Relaxed structures from a DFT study of a vacancy of In in In2O3 (Ia-3)

They can include metastable forms and reference structures, such as a clean host or a free molecule. Learned potentials proposed many of the starting structures, and made any amorphous part.

A periodic cell (In63O96, net moment 1 μB), relaxed in HSE06:
159
Lattice="-10.1395 0 10.1395 -10.1395 0 -10.1395 0 -10.1395 -10.1395" pbc="T T T"
In -10.44 -10.044 -17.706
O -8.895 -9.025 -16.748
O -11.683 -8.938 -16.261
In -10.139 -7.59 -15.544
In -7.605 -9.789 -15.209
O -13.652 -8.933 -14.091
O -9.035 -8.564 -14.007
O -11.263 -6.648 -14.008
O -6.315 -9.025 -13.67
In -14.866 -10.134 -12.673
In -9.791 -10.138 -12.691
In -4.77 -10.044 -12.711
In -12.679 -7.615 -12.669
In -7.601 -7.602 -12.663
In -10.456 -5.12 -12.706
O -11.332 -9.045 -11.712
O -8.942 -6.199 -11.698
O -4.082 -8.582 -11.453
O -11.227 -3.574 -11.371
O -8.57 -8.962 -11.265
O -14.089 -8.58 -11.323
O -6.184 -6.645 -11.316
O -11.709 -6.279 -11.248
In -10.134 -7.621 -10.483
In -12.675 -9.805 -10.139
In -7.565 -5.45 -10.127
In -12.675 -4.748 -10.139
In -10.05 -2.631 -9.897
In -5 -7.686 -9.798
In -15.216 -7.621 -9.795
O -16.779 -8.962 -9.013
O -6.684 -8.961 -9.022
O -11.26 -8.58 -8.955
O -13.641 -6.279 -9.03
O -3.493 -6.23 -9.027
O -8.553 -3.901 -9.021
O -9.04 -6.629 -8.948
O -14.123 -3.574 -8.907
O -0.988 -8.582 -8.825
O -14.018 -9.045 -8.566
O -16.407 -6.199 -8.579
O -6.259 -6.202 -8.565
O -11.334 -3.846 -8.605
O -9.105 -1.156 -8.628
O -4.006 -8.888 -8.382
In -2.519 -7.649 -7.664
In -15.558 -10.138 -7.587
In -10.483 -10.134 -7.605
In -5.424 -10.112 -7.582
In -17.749 -7.602 -7.615
In -12.671 -7.615 -7.609
In -7.603 -7.602 -7.609
In -14.893 -5.12 -7.572
In -9.801 -5.066 -7.611
In -4.726 -5.087 -7.604
In -12.748 -2.602 -7.55
In -7.619 -2.537 -7.597
O -8.959 -9.014 -6.652
O -11.348 -6.156 -6.674
O -1.195 -6.194 -6.639
O -16.415 -3.964 -6.627
O -6.269 -3.949 -6.623
O -14.022 -1.151 -6.636
O -11.27 -1.546 -6.42
O -16.315 -8.564 -6.271
O -14.087 -6.648 -6.27
O -9.042 -3.486 -6.276
O -11.698 -8.933 -6.187
O -6.229 -8.552 -6.227
O -3.95 -6.611 -6.239
O -18.714 -6.269 -6.188
O -8.584 -6.243 -6.193
O -3.51 -3.852 -6.163
O -6.647 -1.199 -6.184
O -13.671 -3.907 -6.147
In -10.138 -7.589 -5.412
In -15.232 -2.537 -5.397
In -5.063 -2.53 -5.386
In -7.605 -9.777 -5.069
In -2.538 -5.434 -5.093
In -17.745 -4.741 -5.069
In -7.605 -4.728 -5.069
In -12.696 -0.325 -5.091
In -12.672 -5.434 -5.045
In -10.147 -2.53 -4.752
In -15.211 -7.59 -4.734
In -5.073 -7.589 -4.727
O -13.666 -8.938 -4.017
O -16.776 -6.269 -3.95
O -11.701 -3.852 -3.976
O -1.539 -3.907 -3.991
O -8.563 -1.199 -3.955
O -8.981 -8.552 -3.911
O -11.26 -6.611 -3.9
O -6.626 -6.243 -3.946
O -16.317 -3.519 -3.868
O -6.168 -3.486 -3.862
O -14.091 -1.555 -3.883
O -3.94 -1.546 -3.718
O -11.322 -1.109 -3.574
O -6.252 -9.014 -3.487
O -14.015 -6.194 -3.499
O -3.862 -6.156 -3.464
O -19.075 -3.964 -3.512
O -8.941 -3.949 -3.515
In -9.786 -10.112 -2.557
In -2.462 -2.602 -2.588
In -17.722 -2.54 -2.553
In -12.691 -7.649 -2.474
In -7.607 -7.602 -2.529
In -15.542 -5.091 -2.513
In -10.484 -5.087 -2.534
In -5.409 -5.066 -2.528
In -12.672 -2.531 -2.548
In -7.591 -2.537 -2.541
O -11.204 -8.888 -1.756
O -8.952 -6.202 -1.574
O -14.014 -3.94 -1.567
O -16.39 -1.127 -1.564
O -3.876 -3.847 -1.533
O -6.106 -1.156 -1.51
O -6.17 -6.629 -1.19
O -11.241 -3.472 -1.21
O -19.141 -1.584 -1.229
O -8.968 -1.564 -1.198
O -8.526 -8.961 -1.117
O -11.717 -6.23 -1.111
O -16.778 -3.881 -1.109
O -6.657 -3.901 -1.118
O -13.637 -1.195 -1.124
O -2.974 -1.43 -0.479
In -10.21 -7.686 -0.34
In -15.215 -2.537 -0.342
In -5.16 -2.631 -0.241
In -7.645 -5.45 -0.011
In -12.675 -4.711 0
In -17.751 -0.344 -0.015
In -7.598 -0.344 0.016
In -10.135 -2.537 0.343
O -2.098 -1.43 0.479
O -8.572 -3.881 1.11
O -11.713 -1.195 1.125
O -9.027 -6.645 1.178
O -14.108 -3.472 1.211
O -16.382 -1.564 1.199
O -6.209 -1.584 1.23
O -11.336 -3.94 1.568
O -8.959 -1.127 1.565
In -9.808 -5.091 2.514
In -12.678 -2.531 2.549
In -7.627 -2.54 2.554
O -14.028 -1.11 3.575
O -9.033 -3.519 3.869
O -11.258 -1.555 3.884
O -6.639 -1.191 3.964
In -12.654 -0.325 5.092
In -10.118 -2.537 5.398
O -8.571 -1.191 6.177
O -11.328 -1.151 6.637

A periodic cell (In63O96, charge -3), relaxed in HSE06:
159
Lattice="-10.1395 0 10.1395 -10.1395 0 -10.1395 0 -10.1395 -10.1395" pbc="T T T"
In -10.516 -10.092 -17.715
O -8.873 -9.014 -16.803
O -11.506 -9.082 -16.139
In -10.188 -7.576 -15.585
In -7.611 -9.771 -15.228
O -13.67 -8.954 -14.075
O -9.009 -8.549 -14.023
O -11.266 -6.664 -13.942
O -6.259 -9.027 -13.651
In -9.797 -10.122 -12.704
In -4.702 -10.121 -12.669
In -12.685 -7.61 -12.667
In -7.605 -7.605 -12.674
In -10.509 -5.089 -12.679
O -11.341 -9.036 -11.698
O -8.951 -6.182 -11.698
O -3.945 -8.546 -11.406
O -8.592 -8.951 -11.268
O -14.104 -8.581 -11.319
O -6.202 -6.661 -11.325
O -11.252 -3.511 -11.328
O -11.714 -6.274 -11.214
In -10.146 -7.605 -10.486
In -12.679 -9.795 -10.14
In -2.507 -9.763 -10.091
In -7.6 -5.438 -10.12
In -12.675 -4.723 -10.133
In -15.211 -7.6 -9.795
In -5.022 -7.634 -9.763
In -10.159 -2.53 -9.771
O -3.704 -6.128 -9.208
O -0.931 -8.773 -9.081
O -16.769 -8.939 -9.035
O -6.722 -8.948 -9.015
O -13.645 -6.266 -9.018
O -8.582 -3.881 -9.027
O -11.735 -1.267 -9.014
O -11.261 -8.575 -8.943
O -9.066 -6.644 -8.935
O -14.106 -3.511 -8.938
O -4.013 -9.21 -8.773
O -14.014 -9.019 -8.574
O -16.39 -6.176 -8.58
O -11.344 -3.995 -8.565
O -6.337 -6.195 -8.545
O -8.954 -1.131 -8.548
In -15.557 -10.133 -7.604
In -17.737 -7.595 -7.609
In -12.675 -7.605 -7.604
In -7.612 -7.615 -7.6
In -14.865 -5.069 -7.6
In -9.793 -5.076 -7.605
In -4.694 -5.118 -7.633
In -12.68 -2.542 -7.594
In -7.605 -2.535 -7.604
O -6.256 -3.939 -6.66
O -8.96 -9.034 -6.629
O -11.336 -6.191 -6.635
O -16.392 -3.95 -6.632
O -14.024 -1.134 -6.609
O -1.058 -6 -6.436
O -16.284 -8.566 -6.274
O -6.204 -8.599 -6.255
O -14.089 -6.635 -6.266
O -9.011 -3.522 -6.258
O -11.264 -1.652 -6.261
O -11.705 -8.944 -6.19
O -18.627 -6.262 -6.194
O -8.581 -6.271 -6.173
O -13.65 -3.89 -6.175
O -3.476 -3.803 -6.195
O -6.629 -1.189 -6.182
O -4.14 -6.436 -6.127
In -10.139 -7.609 -5.414
In -15.209 -2.532 -5.406
In -5.051 -2.541 -5.438
In -7.602 -9.804 -5.07
In -12.67 -5.415 -5.069
In -2.565 -5.446 -5.117
In -17.738 -4.727 -5.067
In -7.575 -4.727 -5.088
In -12.66 -0.335 -5.069
In -15.204 -7.605 -4.723
In -5.071 -7.59 -4.735
In -10.138 -2.542 -4.727
O -13.636 -8.936 -3.995
O -8.568 -1.188 -3.965
O -9.02 -8.577 -3.887
O -11.246 -6.629 -3.89
O -16.758 -6.259 -3.94
O -6.663 -6.254 -3.928
O -11.703 -3.887 -3.95
O -1.592 -3.884 -3.938
O -16.329 -3.505 -3.867
O -6.175 -3.497 -3.882
O -14.093 -1.57 -3.868
O -3.958 -1.559 -3.881
O -6.272 -9.023 -3.5
O -14.009 -6.174 -3.51
O -19.092 -3.966 -3.497
O -8.937 -3.951 -3.504
O -11.324 -1.142 -3.477
O -3.879 -6.194 -3.418
In -12.665 -7.6 -2.542
In -7.605 -7.605 -2.535
In -15.552 -5.088 -2.505
In -10.476 -5.071 -2.531
In -5.413 -5.068 -2.528
In -17.755 -2.546 -2.524
In -12.675 -2.535 -2.535
In -7.595 -2.524 -2.545
In -2.535 -2.535 -2.535
In -14.873 0.001 -2.538
O -11.331 -9.015 -1.652
O -8.938 -6.187 -1.569
O -14.026 -3.928 -1.592
O -16.412 -1.12 -1.565
O -6.258 -1.104 -1.572
O -3.882 -3.941 -1.547
O -6.19 -6.633 -1.183
O -11.257 -3.5 -1.201
O -19.175 -1.573 -1.187
O -9.021 -1.566 -1.202
O -8.547 -8.956 -1.141
O -11.68 -6.256 -1.134
O -16.782 -3.883 -1.104
O -6.636 -3.867 -1.119
O -13.647 -1.183 -1.119
O -3.479 -1.186 -1.131
In -10.139 -7.619 -0.334
In -15.212 -2.529 -0.342
In -5.052 -2.505 -0.342
In -7.608 -5.406 0.001
In -12.689 -4.736 -0.001
In -17.774 -0.343 0.018
In -7.612 -0.343 -0.002
In -10.141 -2.538 0.337
O -8.571 -3.868 1.117
O -11.7 -1.18 1.106
O -9.006 -6.61 1.186
O -14.086 -3.418 1.192
O -6.212 -1.592 1.184
O -16.339 -1.548 1.189
O -11.326 -3.936 1.54
O -8.958 -1.12 1.563
In -9.805 -5.069 2.55
In -12.67 -2.528 2.525
In -7.605 -2.535 2.535
In -10.485 -0.001 2.531
In -5.405 -0.001 2.521
O -14.006 -1.075 3.496
O -8.998 -3.478 3.886
O -11.244 -1.56 3.869
O -6.64 -1.202 3.953
In -12.675 -0.347 5.064
In -10.158 -2.565 5.413
O -8.575 -1.203 6.189
O -11.329 -1.129 6.618
In -9.797 -0.003 7.598

A periodic cell (In63O96, net moment 1 μB), relaxed in DD-r2SCAN (23.2% exact exchange):
159
Lattice="-10.079 0 10.079 -10.079 0 -10.079 0 -10.079 -10.079" pbc="T T T"
In -10.382 -9.987 -17.603
O -8.843 -8.976 -16.651
O -11.614 -8.882 -16.163
In -10.077 -7.546 -15.453
In -7.56 -9.73 -15.118
O -13.571 -8.877 -14.01
O -8.982 -8.512 -13.922
O -11.192 -6.609 -13.923
O -6.277 -8.976 -13.585
In -14.779 -10.072 -12.596
In -9.735 -10.077 -12.615
In -4.738 -9.987 -12.633
In -12.602 -7.568 -12.595
In -7.554 -7.557 -12.586
In -10.393 -5.088 -12.63
O -11.266 -8.992 -11.642
O -8.886 -6.158 -11.627
O -4.059 -8.53 -11.382
O -14.008 -8.526 -11.258
O -11.16 -3.549 -11.304
O -8.519 -8.906 -11.195
O -6.143 -6.605 -11.249
O -11.639 -6.242 -11.179
In -10.073 -7.574 -10.419
In -12.599 -9.745 -10.078
In -7.52 -5.415 -10.066
In -12.599 -4.719 -10.078
In -9.992 -2.613 -9.838
In -15.126 -7.574 -9.738
In -4.97 -7.637 -9.738
O -16.68 -8.906 -8.962
O -6.644 -8.903 -8.97
O -13.56 -6.242 -8.978
O -3.472 -6.191 -8.975
O -8.501 -3.875 -8.969
O -11.191 -8.526 -8.899
O -8.989 -6.588 -8.892
O -14.039 -3.549 -8.853
O -0.982 -8.53 -8.775
O -11.267 -3.823 -8.553
O -9.047 -1.147 -8.576
O -13.933 -8.992 -8.514
O -16.313 -6.158 -8.529
O -6.223 -6.16 -8.511
O -3.977 -8.839 -8.331
In -10.419 -10.072 -7.56
In -17.645 -7.557 -7.571
In -12.596 -7.568 -7.562
In -7.558 -7.555 -7.562
In -2.503 -7.599 -7.619
In -4.697 -5.053 -7.558
In -9.744 -5.034 -7.565
In -7.573 -2.521 -7.552
In -15.464 -10.077 -7.542
In -5.392 -10.052 -7.537
In -14.806 -5.088 -7.527
In -12.672 -2.584 -7.507
O -8.903 -8.961 -6.612
O -1.189 -6.153 -6.601
O -11.284 -6.115 -6.635
O -16.32 -3.942 -6.589
O -6.232 -3.925 -6.584
O -13.938 -1.142 -6.597
O -11.201 -1.538 -6.382
O -16.216 -8.512 -6.235
O -6.189 -8.501 -6.192
O -14.006 -6.609 -6.233
O -3.927 -6.571 -6.204
O -8.533 -6.207 -6.152
O -8.991 -3.464 -6.241
O -11.628 -8.877 -6.147
O -18.601 -6.234 -6.15
O -13.591 -3.881 -6.109
O -3.487 -3.826 -6.122
O -6.607 -1.193 -6.143
In -10.078 -7.542 -5.378
In -15.141 -2.522 -5.364
In -5.031 -2.512 -5.352
In -2.522 -5.4 -5.062
In -12.623 -0.321 -5.062
In -7.56 -9.719 -5.039
In -12.598 -5.4 -5.015
In -17.639 -4.713 -5.039
In -7.56 -4.698 -5.039
In -15.122 -7.546 -4.704
In -5.042 -7.542 -4.7
In -10.088 -2.512 -4.726
O -13.584 -8.882 -3.994
O -1.529 -3.881 -3.969
O -11.633 -3.826 -3.956
O -8.931 -8.501 -3.886
O -11.193 -6.571 -3.874
O -16.677 -6.234 -3.928
O -6.586 -6.207 -3.926
O -14.012 -1.544 -3.858
O -8.513 -1.193 -3.935
O -16.217 -3.499 -3.843
O -6.129 -3.464 -3.837
O -3.919 -1.538 -3.696
O -11.258 -1.098 -3.553
O -6.217 -8.961 -3.466
O -13.931 -6.153 -3.477
O -18.958 -3.942 -3.489
O -8.887 -3.925 -3.494
O -3.836 -6.115 -3.443
In -2.448 -2.584 -2.571
In -9.727 -10.052 -2.541
In -12.617 -7.599 -2.459
In -7.562 -7.555 -2.516
In -15.449 -5.059 -2.497
In -10.423 -5.053 -2.52
In -5.376 -5.034 -2.512
In -17.616 -2.523 -2.538
In -12.598 -2.513 -2.534
In -7.546 -2.521 -2.526
O -11.142 -8.839 -1.747
O -8.897 -6.16 -1.567
O -13.929 -3.917 -1.558
O -16.296 -1.115 -1.554
O -3.852 -3.823 -1.524
O -6.073 -1.147 -1.502
O -6.131 -6.588 -1.186
O -11.172 -3.448 -1.206
O -19.031 -1.573 -1.224
O -8.918 -1.553 -1.193
O -8.476 -8.903 -1.108
O -11.647 -6.191 -1.102
O -16.679 -3.854 -1.099
O -6.619 -3.875 -1.109
O -13.556 -1.188 -1.114
O -2.959 -1.418 -0.477
In -10.15 -7.637 -0.34
In -15.125 -2.519 -0.338
In -5.128 -2.613 -0.24
In -7.6 -5.415 -0.012
In -12.599 -4.68 0.001
In -17.648 -0.34 -0.013
In -7.551 -0.34 0.014
In -10.074 -2.519 0.339
O -2.082 -1.418 0.479
O -8.52 -3.854 1.1
O -11.642 -1.188 1.116
O -8.977 -6.605 1.171
O -14.027 -3.448 1.207
O -16.281 -1.553 1.194
O -6.168 -1.573 1.226
O -11.27 -3.917 1.559
O -8.903 -1.115 1.555
In -9.75 -5.059 2.498
In -12.601 -2.513 2.535
In -7.583 -2.523 2.539
O -13.94 -1.098 3.554
O -8.982 -3.499 3.844
O -11.187 -1.544 3.859
O -6.601 -1.186 3.943
In -12.576 -0.321 5.063
In -10.057 -2.522 5.366
O -8.519 -1.186 6.137
O -11.261 -1.142 6.598

A periodic cell (In63O96, charge -3), relaxed in DD-r2SCAN (23.2% exact exchange):
159
Lattice="-10.079 0 10.079 -10.079 0 -10.079 0 -10.079 -10.079" pbc="T T T"
In -10.455 -10.034 -17.605
O -8.819 -8.965 -16.705
O -11.439 -9.024 -16.037
In -10.125 -7.527 -15.494
In -7.565 -9.713 -15.138
O -13.59 -8.901 -13.991
O -8.957 -8.496 -13.939
O -11.193 -6.626 -13.858
O -6.224 -8.976 -13.57
In -9.74 -10.06 -12.631
In -4.674 -10.059 -12.593
In -12.608 -7.567 -12.592
In -7.56 -7.559 -12.598
In -10.446 -5.059 -12.603
O -11.274 -8.986 -11.628
O -8.896 -6.142 -11.627
O -14.022 -8.53 -11.253
O -3.926 -8.492 -11.339
O -6.163 -6.623 -11.257
O -11.182 -3.491 -11.262
O -8.54 -8.895 -11.199
O -11.645 -6.24 -11.145
In -10.085 -7.56 -10.422
In -12.604 -9.738 -10.079
In -7.555 -5.405 -10.059
In -12.6 -4.696 -10.073
In -2.488 -9.703 -10.033
In -15.12 -7.555 -9.737
In -4.995 -7.592 -9.703
In -10.099 -2.515 -9.712
O -3.681 -6.095 -9.16
O -16.669 -8.884 -8.986
O -6.681 -8.891 -8.962
O -0.919 -8.72 -9.023
O -13.563 -6.23 -8.967
O -8.531 -3.856 -8.975
O -11.667 -1.26 -8.965
O -11.191 -8.523 -8.888
O -9.014 -6.605 -8.877
O -14.027 -3.489 -8.883
O -3.985 -9.161 -8.719
O -13.928 -8.967 -8.522
O -6.301 -6.153 -8.492
O -16.294 -6.136 -8.529
O -11.281 -3.973 -8.513
O -8.901 -1.123 -8.495
In -15.463 -10.074 -7.559
In -17.633 -7.551 -7.567
In -12.599 -7.559 -7.559
In -7.566 -7.567 -7.551
In -4.665 -5.085 -7.591
In -14.778 -5.039 -7.554
In -9.736 -5.045 -7.558
In -12.607 -2.526 -7.551
In -7.56 -2.52 -7.559
O -8.905 -8.982 -6.588
O -11.27 -6.151 -6.595
O -16.298 -3.93 -6.591
O -6.219 -3.917 -6.622
O -13.941 -1.126 -6.568
O -1.056 -5.958 -6.398
O -11.636 -8.888 -6.151
O -16.185 -8.513 -6.24
O -6.167 -8.549 -6.217
O -14.008 -6.596 -6.23
O -18.517 -6.228 -6.155
O -3.453 -3.779 -6.152
O -8.959 -3.5 -6.223
O -11.196 -1.641 -6.227
O -4.122 -6.399 -6.094
O -8.53 -6.234 -6.132
O -13.569 -3.864 -6.136
O -6.588 -1.183 -6.142
In -10.079 -7.564 -5.38
In -15.12 -2.519 -5.371
In -5.02 -2.525 -5.405
In -2.553 -5.415 -5.084
In -7.528 -4.7 -5.058
In -7.559 -9.747 -5.038
In -12.595 -5.381 -5.039
In -17.633 -4.7 -5.036
In -12.589 -0.333 -5.038
In -15.114 -7.558 -4.695
In -5.041 -7.548 -4.706
In -10.077 -2.525 -4.7
O -13.554 -8.878 -3.973
O -8.971 -8.526 -3.86
O -11.177 -6.589 -3.864
O -16.659 -6.223 -3.919
O -6.621 -6.219 -3.907
O -11.632 -3.86 -3.93
O -1.584 -3.861 -3.916
O -6.134 -3.476 -3.857
O -3.937 -1.548 -3.855
O -8.516 -1.182 -3.945
O -16.23 -3.485 -3.839
O -14.014 -1.562 -3.841
O -6.238 -8.973 -3.477
O -13.924 -6.132 -3.489
O -18.977 -3.946 -3.475
O -8.88 -3.929 -3.484
O -11.26 -1.132 -3.458
O -3.852 -6.156 -3.398
In -12.591 -7.551 -2.525
In -7.56 -7.559 -2.519
In -15.459 -5.059 -2.487
In -10.411 -5.039 -2.518
In -5.379 -5.036 -2.514
In -17.651 -2.531 -2.508
In -12.599 -2.52 -2.519
In -7.548 -2.508 -2.531
In -2.52 -2.52 -2.519
In -14.787 -0.001 -2.52
O -11.268 -8.963 -1.641
O -8.882 -6.145 -1.561
O -13.939 -3.907 -1.581
O -16.319 -1.11 -1.554
O -6.222 -1.094 -1.563
O -3.856 -3.919 -1.539
O -6.149 -6.592 -1.178
O -11.185 -3.478 -1.198
O -19.065 -1.564 -1.181
O -8.969 -1.554 -1.2
O -8.498 -8.899 -1.132
O -11.609 -6.218 -1.126
O -16.683 -3.858 -1.093
O -6.595 -3.839 -1.11
O -13.567 -1.179 -1.108
O -3.457 -1.179 -1.122
In -10.079 -7.57 -0.333
In -15.122 -2.514 -0.338
In -5.021 -2.487 -0.339
In -7.561 -5.371 0
In -12.61 -4.707 0
In -17.671 -0.34 0.02
In -7.565 -0.339 -0.002
In -10.079 -2.521 0.332
O -8.518 -3.841 1.106
O -11.629 -1.175 1.097
O -8.953 -6.569 1.179
O -14.003 -3.398 1.189
O -6.172 -1.581 1.181
O -16.24 -1.539 1.184
O -11.258 -3.913 1.53
O -8.901 -1.109 1.553
In -9.746 -5.038 2.531
In -12.591 -2.514 2.512
In -7.56 -2.52 2.52
In -10.421 0 2.516
In -5.373 -0.001 2.51
O -13.918 -1.066 3.475
O -11.172 -1.55 3.845
O -8.947 -3.458 3.86
O -6.602 -1.198 3.934
In -12.599 -0.343 5.035
In -10.099 -2.552 5.38
O -8.525 -1.2 6.151
O -11.264 -1.12 6.579
In -9.741 -0.003 7.554

A periodic cell (In63O96, net moment 1 μB), relaxed in r2SCAN:
159
Lattice="-10.1569 0 10.1569 -10.1569 0 -10.1569 0 -10.1569 -10.1569" pbc="T T T"
In -10.465 -10.065 -17.739
O -8.914 -9.042 -16.78
O -11.708 -8.952 -16.291
In -10.155 -7.604 -15.573
In -7.618 -9.804 -15.235
O -13.674 -8.947 -14.117
O -9.05 -8.577 -14.031
O -11.282 -6.661 -14.034
O -6.323 -9.042 -13.69
In -14.893 -10.15 -12.694
In -9.809 -10.155 -12.712
In -4.771 -10.065 -12.73
In -12.7 -7.627 -12.692
In -7.613 -7.615 -12.684
In -10.475 -5.127 -12.728
O -11.352 -9.06 -11.734
O -8.956 -6.207 -11.719
O -4.082 -8.601 -11.464
O -11.246 -3.579 -11.39
O -8.583 -8.975 -11.283
O -14.115 -8.591 -11.344
O -6.191 -6.658 -11.335
O -11.73 -6.29 -11.268
In -10.151 -7.633 -10.501
In -12.697 -9.821 -10.156
In -12.697 -4.756 -10.156
In -7.58 -5.456 -10.144
In -10.076 -2.627 -9.913
In -5.01 -7.697 -9.814
In -15.243 -7.633 -9.812
O -16.81 -8.975 -9.03
O -6.695 -8.971 -9.038
O -11.279 -8.591 -8.969
O -9.057 -6.639 -8.962
O -13.664 -6.29 -9.045
O -3.499 -6.241 -9.044
O -8.569 -3.903 -9.039
O -14.147 -3.579 -8.923
O -0.997 -8.601 -8.848
O -14.042 -9.06 -8.579
O -16.438 -6.207 -8.594
O -6.269 -6.21 -8.578
O -11.355 -3.853 -8.617
O -9.117 -1.154 -8.64
O -4.002 -8.916 -8.407
In -2.525 -7.66 -7.677
In -15.585 -10.155 -7.6
In -10.501 -10.15 -7.619
In -5.434 -10.127 -7.595
In -17.781 -7.615 -7.629
In -12.694 -7.627 -7.621
In -7.617 -7.612 -7.621
In -14.919 -5.127 -7.585
In -9.819 -5.072 -7.624
In -4.734 -5.093 -7.617
In -12.771 -2.597 -7.571
In -7.634 -2.539 -7.611
O -8.972 -9.029 -6.663
O -11.369 -6.164 -6.686
O -1.198 -6.203 -6.654
O -16.444 -3.97 -6.641
O -6.28 -3.954 -6.637
O -14.048 -1.149 -6.649
O -11.289 -1.551 -6.425
O -16.343 -8.576 -6.282
O -14.112 -6.661 -6.279
O -3.955 -6.626 -6.253
O -9.058 -3.491 -6.287
O -11.719 -8.947 -6.196
O -6.237 -8.563 -6.24
O -18.744 -6.279 -6.199
O -8.598 -6.253 -6.202
O -13.693 -3.911 -6.159
O -3.514 -3.858 -6.172
O -6.66 -1.2 -6.193
In -10.156 -7.6 -5.421
In -15.258 -2.541 -5.407
In -5.071 -2.532 -5.395
In -7.618 -9.793 -5.078
In -12.695 -5.441 -5.055
In -2.542 -5.441 -5.101
In -17.775 -4.748 -5.078
In -7.618 -4.733 -5.078
In -12.72 -0.325 -5.1
In -10.166 -2.532 -4.761
In -15.239 -7.604 -4.739
In -5.081 -7.6 -4.735
O -13.686 -8.952 -4.021
O -16.807 -6.279 -3.957
O -6.639 -6.253 -3.954
O -11.723 -3.858 -3.984
O -1.544 -3.911 -3.997
O -8.577 -1.2 -3.963
O -8.999 -8.564 -3.916
O -11.281 -6.626 -3.903
O -16.343 -3.524 -3.874
O -6.178 -3.491 -3.869
O -14.118 -1.558 -3.889
O -3.948 -1.551 -3.73
O -11.344 -1.108 -3.577
O -6.264 -9.029 -3.493
O -14.039 -6.203 -3.502
O -3.868 -6.164 -3.47
O -19.106 -3.97 -3.515
O -8.957 -3.954 -3.519
In -9.803 -10.127 -2.561
In -2.466 -2.597 -2.585
In -17.753 -2.542 -2.557
In -12.694 -2.533 -2.553
In -12.712 -7.661 -2.479
In -7.619 -7.612 -2.535
In -15.569 -5.098 -2.517
In -10.503 -5.093 -2.539
In -5.417 -5.072 -2.532
In -7.603 -2.539 -2.545
O -11.234 -8.916 -1.749
O -8.967 -6.21 -1.578
O -14.037 -3.946 -1.571
O -16.421 -1.125 -1.567
O -3.882 -3.853 -1.539
O -6.12 -1.154 -1.516
O -6.18 -6.639 -1.194
O -11.26 -3.476 -1.213
O -19.177 -1.584 -1.233
O -8.986 -1.567 -1.2
O -8.541 -8.971 -1.118
O -11.738 -6.241 -1.112
O -16.809 -3.885 -1.11
O -6.667 -3.903 -1.117
O -13.66 -1.196 -1.125
O -2.987 -1.428 -0.487
In -10.226 -7.697 -0.342
In -15.242 -2.539 -0.342
In -5.161 -2.627 -0.243
In -7.657 -5.456 -0.012
In -12.697 -4.717 0.001
In -17.784 -0.343 -0.013
In -7.61 -0.343 0.015
In -10.152 -2.539 0.343
O -2.092 -1.428 0.488
O -8.585 -3.885 1.111
O -11.734 -1.196 1.126
O -9.046 -6.658 1.179
O -14.133 -3.476 1.214
O -16.408 -1.567 1.202
O -6.217 -1.584 1.234
O -11.356 -3.946 1.572
O -8.972 -1.125 1.568
In -9.825 -5.098 2.518
In -12.699 -2.533 2.554
In -7.64 -2.542 2.558
O -14.05 -1.108 3.578
O -9.05 -3.524 3.875
O -11.275 -1.558 3.89
O -6.653 -1.192 3.972
In -12.674 -0.325 5.101
In -10.136 -2.541 5.408
O -8.584 -1.192 6.186
O -11.346 -1.149 6.65
